Relaxed structures: Ni(001) on Sc2Si2O7(111) (thortveitite structure)

The metal film is strained to fit the substrate, and the learned potential PET-MAD placed it. DFT then relaxed the substrate's upper half and the film's two nearest planes, with the rest of the film rigid.

The interface (28 Ni, 21 O, 6 Sc and 6 Si atoms), relaxed in r2SCAN+rVV10:
61
Lattice="5.3419 0 0 -0.7554 7.5202 0 0 0 26.1484" pbc="T T F"
O 1.073 7.024 5.5
O 0.231 3.63 5.749
Sc 1.671 4.913 6.073
O 4.245 1.321 6.229
Si 2.969 0.265 6.412
O 3.025 3.629 6.473
Si 4.458 2.968 6.692
O 3.117 6.455 6.745
Sc -0.407 7.149 7.118
O 1.961 0.955 7.489
O 0.691 5.547 7.778
O 4.944 2.961 8.274
O 5.195 0.275 9.023
Sc 1.249 1.953 9.075
O 2.205 3.898 9.331
Si 1.313 5.262 9.255
O 2.259 6.495 9.672
Si 3.992 0.183 10.085
O 3.075 1.533 10.163
Sc 4.002 3.477 10.209
O 0.038 5.103 10.264
O 0.293 2.286 10.919
O 3.877 7.332 11.52
O 3.493 4.376 12.071
Sc -0.274 5.777 12.252
Si 0.529 2.277 12.534
O 0.944 3.839 12.831
O 1.671 6.112 12.847
Sc 3.464 0.321 13.14
O 1.66 1.3 13.144
O 4.466 2.062 13.309
Si 2.356 4.644 13.256
O 4.306 6.58 13.928
Ni 1.73 1.244 15.226
Ni 3.973 2.354 15.215
Ni 2.872 4.419 15.402
Ni -0.33 5.494 15.38
Ni 4.833 0.151 15.47
Ni 0.758 3.433 15.461
Ni 1.878 6.552 15.505
Ni 3.26 0.693 17.134
Ni 0.128 1.757 17.118
Ni 2.319 2.804 17.128
Ni 4.466 3.884 17.152
Ni 1.287 4.962 17.186
Ni 3.479 6.034 17.19
Ni 0.341 7.14 17.171
Ni 4.85 0.136 18.95
Ni 1.69 1.211 18.95
Ni 3.871 2.285 18.95
Ni 0.711 3.359 18.95
Ni 2.892 4.434 18.95
Ni -0.268 5.508 18.95
Ni 1.913 6.582 18.95
Ni 3.27 0.674 20.683
Ni 0.109 1.748 20.683
Ni 2.291 2.822 20.683
Ni 4.472 3.896 20.683
Ni 1.312 4.971 20.683
Ni 3.493 6.045 20.683
Ni 0.333 7.119 20.683

The substrate's slab alone (21 O, 6 Sc and 6 Si atoms), relaxed in r2SCAN+rVV10:
33
Lattice="5.3419 0 0 -0.7554 7.5202 0 0 0 26.1484" pbc="T T F"
O 1.073 7.024 5.5
O 0.231 3.63 5.749
Sc 1.671 4.913 6.073
O 4.245 1.321 6.229
Si 2.969 0.265 6.412
O 3.025 3.629 6.473
Si 4.458 2.968 6.692
O 3.117 6.455 6.745
Sc -0.407 7.149 7.118
O 1.961 0.955 7.489
O 0.691 5.547 7.778
O 4.944 2.961 8.274
O 5.195 0.275 9.023
Sc 1.249 1.953 9.075
O 2.205 3.898 9.331
Si 1.313 5.262 9.255
O 2.259 6.495 9.672
Si 3.98 0.183 10.085
O 3.094 1.541 10.067
Sc 4.014 3.432 10.147
O 0.026 5.114 10.261
O 0.342 2.437 11.008
O 3.847 7.367 11.55
O 3.319 4.392 11.81
Sc -0.432 5.73 12.193
O 1.403 6.417 12.511
Si 0.763 2.411 12.615
O 2.149 1.682 12.892
Si 2.302 5.09 12.872
O 1.016 4.05 13.07
Sc 3.562 0.452 13.236
O 4.933 1.812 13.53
O 3.424 5.862 13.799

The strained film alone (28 Ni atoms), relaxed in r2SCAN+rVV10:
28
Lattice="5.3419 0 0 -0.7554 7.5202 0 0 0 26.1484" pbc="T T F"
Ni 4.58 0.312 15.617
Ni 1.42 1.387 15.617
Ni 3.601 2.461 15.617
Ni 0.441 3.535 15.617
Ni 2.622 4.61 15.617
Ni -0.538 5.684 15.617
Ni 1.643 6.758 15.617
Ni 3 0.85 17.34
Ni -0.16 1.924 17.34
Ni 2.021 2.998 17.34
Ni 4.202 4.072 17.34
Ni 1.042 5.147 17.34
Ni 3.224 6.221 17.34
Ni 0.063 7.295 17.34
Ni 4.58 0.312 19.147
Ni 1.419 1.386 19.147
Ni 3.601 2.46 19.147
Ni 0.44 3.535 19.147
Ni 2.622 4.609 19.147
Ni -0.539 5.683 19.147
Ni 1.643 6.758 19.147
Ni 3 0.849 20.88
Ni -0.161 1.923 20.88
Ni 2.021 2.998 20.88
Ni 4.202 4.072 20.88
Ni 1.042 5.146 20.88
Ni 3.223 6.221 20.88
Ni 0.063 7.295 20.88
